Relaxed structures: C2221 Y3TaO7(010) on Cmce Bi2TeO6(010)

1 cell of Y3TaO7(010) on 2 of Bi2TeO6(010), with [100] along [10-1]; the film is strained by +2.3% and +1.8% in the plane and −1.3% along its normal. The learned potential PET-MAD placed the film on the substrate, for up to three pairs of terminations. DFT then relaxed up to 6 Å on each side of the interface, with the rest of the substrate held and the rest of the film rigid, and the same atoms of each slab alone.

The interface (24 Bi, 128 O, 8 Ta, 12 Te and 24 Y atoms), relaxed in r2SCAN+rVV10:
196
Lattice="5.362 5.3732 0 -5.362 5.3732 0 0 0 61.44" pbc="T T F"
O -1.409 1.718 6.881
O -4.091 6.346 6.884
O 1.271 6.346 6.884
O -1.409 7.091 6.881
Bi 0.225 2.377 7.941
Bi -2.455 5.683 7.932
Bi 2.907 5.683 7.932
Bi 0.225 7.751 7.941
O -0.152 0.562 9.206
O -0.152 5.935 9.206
O -2.833 7.492 9.208
O 2.529 7.492 9.208
O -1.135 3.772 10.524
O -3.817 4.286 10.523
O 1.545 4.286 10.523
O -1.135 9.145 10.524
Te 2.643 2.679 11.016
Te -0.037 5.378 11.015
Te 5.325 5.378 11.015
Te 2.643 8.053 11.016
O 1.063 1.587 11.479
O -1.618 6.473 11.481
O 3.744 6.473 11.481
O 1.063 6.96 11.479
O -2.681 3.08 12.852
O 2.681 3.08 12.852
O 0 4.98 12.852
O 0 10.353 12.852
Bi 0 2.739 13.866
Bi -2.681 5.321 13.866
Bi 2.681 5.321 13.866
Bi 0 8.112 13.866
O -4.022 4.03 15.134
O -1.341 4.03 15.134
O 1.341 4.03 15.134
O 4.021 4.03 15.134
O -1.341 1.343 15.172
O 1.341 1.343 15.172
O -1.341 6.717 15.172
O 1.341 6.717 15.172
Bi 0 0.052 16.44
Bi 0 5.425 16.44
Bi -2.681 8.008 16.44
Bi 2.681 8.008 16.44
O 0 2.293 17.454
O -2.681 5.766 17.454
O 2.681 5.766 17.454
O 0 7.667 17.454
O -4.021 4.03 18.834
O -1.341 4.03 18.834
O 1.341 4.03 18.834
O 4.022 4.03 18.834
Te 0 2.687 19.276
Te -2.681 5.373 19.276
Te 2.681 5.373 19.276
Te 0 8.06 19.276
O -1.341 1.343 19.717
O 1.341 1.343 19.717
O -1.341 6.717 19.717
O 1.341 6.717 19.717
O 0 3.08 21.097
O -2.681 4.98 21.097
O 2.681 4.98 21.097
O 0 8.453 21.097
Bi -2.681 2.739 22.111
Bi 2.681 2.739 22.111
Bi 0 5.321 22.111
Bi 0 10.695 22.111
O -1.341 1.343 23.418
O 1.341 1.343 23.418
O -4.022 4.03 23.379
O -1.341 4.03 23.379
O 1.341 4.03 23.379
O 4.021 4.03 23.379
O -1.341 6.717 23.418
O 1.341 6.717 23.418
Bi 0 2.635 24.685
Bi -2.681 5.425 24.685
Bi 2.681 5.425 24.685
Bi 0 8.008 24.685
O 0 0.393 25.699
O 0 5.766 25.699
O -2.681 7.667 25.699
O 2.681 7.667 25.699
O -3.765 4.304 27.089
O 1.656 4.274 27.118
O -1.067 9.141 27.126
O -1.06 3.798 27.15
Te -2.648 2.709 27.546
Te -5.343 5.378 27.503
Te -2.65 8.045 27.516
Te 0.051 5.375 27.56
O 3.788 6.434 27.91
O 1.099 7.012 27.88
O 1.125 1.586 27.964
O -1.555 6.458 27.963
O 0.016 10.283 29.338
O -2.732 3.138 29.356
O 2.835 3.061 29.381
O 0.313 4.974 29.376
Bi 2.636 5.06 30.207
Bi -3.141 5.893 30.405
Bi 0.34 8.371 30.399
O -3.853 4.22 31.635
O -1.225 9.407 31.584
O -1.382 6.246 31.697
O 1.139 1.598 31.892
Bi -0.534 4.22 31.945
O 1.531 4.568 31.905
Y -2.522 8.008 32.986
Y -5.295 5.392 33.161
O -0.005 4.079 33.987
O -1.208 1.58 34.296
O 3.845 4.143 34.307
O -1.443 6.641 34.411
O -3.851 4.423 34.504
O 1.402 1.748 34.84
Ta -0.123 2.857 35.428
Ta -2.746 5.627 35.538
Y 2.937 5.672 35.695
Y -0.361 8.186 35.678
O -1.468 4.246 36.233
O 1.152 3.806 36.672
O 1.299 6.984 36.685
O -1.018 1.748 36.855
O -1.781 6.875 36.908
O 4.016 4.295 37.057
O -3.832 5.104 37.052
Y -2.706 3.136 37.922
Y -0.14 5.494 37.89
Y 2.687 2.999 38.293
Y -0.165 0.255 38.376
O -1.415 4.319 39.265
O 1.265 1.635 39.374
O 1.379 4.685 39.434
O 3.327 6.836 39.359
O -0.795 7.176 39.36
O 1.153 9.332 39.436
O 3.946 4.32 40.051
Y 0.105 3.156 40.715
Y -2.935 5.484 40.716
Ta 2.615 5.669 40.713
Ta -0.086 8.343 40.713
O 1.266 7.009 41.376
O -1.415 4.321 42.043
O 1.645 4.437 41.992
O 3.8 6.429 42.034
O -1.265 7.587 42.037
O 0.885 9.576 41.994
O 1.269 1.633 42.157
Y -2.804 2.843 43.112
Y -0.029 5.797 43.114
Y 0.052 0.346 43.475
Y 2.477 2.921 43.478
O 1.266 7.006 44.433
O 0.646 4.149 44.527
O 3.946 4.321 44.542
O -3.476 4.489 44.527
O -1.302 1.999 44.602
O -1.528 6.646 44.604
O 1.265 1.633 45.218
Ta -0.066 2.983 45.88
Ta -2.767 5.656 45.881
Y 2.786 5.843 45.883
Y -0.254 8.171 45.883
O -1.415 4.322 46.544
O -1.036 1.75 47.16
O 1.119 3.742 47.201
O -3.946 4.901 47.204
O -1.796 6.889 47.161
O 1.266 7.007 47.21
O 3.95 4.319 47.325
Y -2.739 3.072 48.297
Y -0.09 5.57 48.295
Y -0.209 0.224 48.668
Y 2.744 3.044 48.667
O 3.286 6.765 49.629
O -0.742 7.255 49.624
O -1.415 4.322 49.669
O 1.383 4.672 49.729
O 1.152 9.347 49.734
O 1.267 1.634 49.977
O 3.949 4.32 50.398
Y 0.038 3.273 51.012
Y -2.874 5.363 51.017
Ta 2.663 5.65 51.104
Ta -0.129 8.36 51.106
O 1.266 7.006 51.615
O -1.283 7.362 52.25
O 1.514 4.489 52.275
O 3.813 6.647 52.253
O 1.016 9.523 52.281
O -1.417 4.316 52.53
Y 0.066 5.89 53.252
Y 2.464 8.118 53.257
O 1.26 7.006 54.513

The strained slab of C2221 Y3TaO7(010) alone (56 O, 8 Ta and 24 Y atoms), relaxed in r2SCAN+rVV10:
88
Lattice="5.362 5.3732 0 -5.362 5.3732 0 0 0 35.84" pbc="T T F"
O 1.274 1.645 6.719
Y 0.166 0.436 7.959
Y 2.382 2.854 7.96
O 3.955 4.332 8.731
O -1.24 1.884 8.948
O -1.574 6.779 8.948
O 0.894 4.181 8.957
O -3.709 4.481 8.957
O 1.274 1.645 9.604
Ta -0.08 3.032 10.121
Ta -2.735 5.631 10.122
Y 2.927 5.795 10.223
Y -0.377 8.242 10.222
O -1.407 4.331 10.812
O 1.274 7.018 11.248
O -1.049 1.761 11.494
O -1.764 6.902 11.494
O 1.037 3.66 11.592
O 3.956 4.332 11.575
O -3.85 5.004 11.594
Y -0.124 5.531 12.549
Y -2.691 3.131 12.551
Y -0.163 0.28 12.942
Y 2.711 3.01 12.941
O -1.406 4.331 13.893
O 1.274 1.646 14.002
O 3.336 6.847 13.986
O -0.787 7.187 13.987
O 1.388 4.697 14.062
O 1.161 9.344 14.064
O 3.955 4.331 14.678
Y 0.114 3.168 15.343
Y -2.927 5.495 15.343
Ta 2.624 5.681 15.34
Ta -0.078 8.354 15.341
O 1.275 7.02 16.004
O 1.654 4.448 16.62
O 0.893 9.588 16.621
O -1.407 4.332 16.67
O 3.808 6.44 16.661
O -1.257 7.599 16.664
O 1.277 1.644 16.785
Y -2.796 2.855 17.74
Y -0.02 5.809 17.741
Y 0.061 0.358 18.102
Y 2.486 2.932 18.106
O 1.275 7.017 19.06
O -1.293 2.01 19.229
O 0.655 4.16 19.154
O 3.955 4.333 19.169
O -3.468 4.5 19.155
O -1.52 6.657 19.231
O 1.274 1.645 19.846
Ta -0.058 2.994 20.507
Ta -2.759 5.667 20.508
Y 2.795 5.854 20.51
Y -0.246 8.182 20.511
O -1.406 4.333 21.171
O -1.027 1.762 21.787
O 1.127 3.754 21.829
O -3.938 4.912 21.832
O -1.788 6.901 21.789
O 1.274 7.019 21.838
O 3.958 4.331 21.952
Y -2.731 3.083 22.924
Y -0.082 5.581 22.922
Y -0.201 0.236 23.296
Y 2.752 3.055 23.294
O -1.406 4.333 24.296
O 3.294 6.777 24.257
O -0.733 7.267 24.251
O 1.392 4.684 24.357
O 1.161 9.359 24.361
O 1.276 1.645 24.604
O 3.958 4.332 25.025
Y 0.047 3.284 25.639
Y -2.865 5.374 25.644
Ta 2.671 5.661 25.731
Ta -0.12 8.372 25.733
O 1.275 7.018 26.242
O 1.523 4.5 26.902
O 3.822 6.658 26.881
O -1.274 7.374 26.877
O 1.024 9.535 26.908
O -1.408 4.327 27.158
Y 0.074 5.901 27.88
Y 2.473 8.129 27.885
O 1.269 7.017 29.14
